Relaxed crystal structures

Mg2IrO4 (C2221), relaxed in r2SCAN:
{"group": "C222_1", "cell": {"a": 8.361, "b": 8.669, "c": 8.443}, "sites": [["Mg", "4a", 0.2409, 0, 0], ["Mg", "4b", 0, 0.2472, 0.25], ["Mg", "8c", 0.1263, 0.1198, 0.6249], ["Ir", "8c", 0.1182, 0.373, 0.8698], ["O", "8c", 0.1179, 0.1403, 0.8666], ["O", "8c", 0.121, 0.3901, 0.1091], ["O", "8c", 0.1246, 0.3614, 0.6299], ["O", "8c", 0.1444, 0.1165, 0.3784]]}

Sr4Ir6O19 (I23), relaxed in PBEsol:
{"group": "I23", "cell": {"a": 9.249}, "sites": [["Sr", "8c", 0.1476, 0.1476, 0.1476], ["Ir", "12e", 0.1595, 0.5, 0], ["O", "2a", 0, 0, 0], ["O", "12d", 0.356, 0, 0], ["O", "24f", -0.0003, 0.2936, 0.3417]]}

NaYIrO4 (Pnma), relaxed in r2SCAN:
{"group": "Pnma", "cell": {"a": 5.607, "b": 6.409, "c": 9.474}, "sites": [["Na", "4c", 0.9026, 0.25, 0.7108], ["Y", "4c", 0.0719, 0.25, 0.3351], ["Ir", "4a", 0, 0, 0], ["O", "4c", 0.2136, 0.25, 0.0433], ["O", "4c", 0.7867, 0.25, 0.9547], ["O", "8d", 0.3697, 0.0221, 0.3023]]}
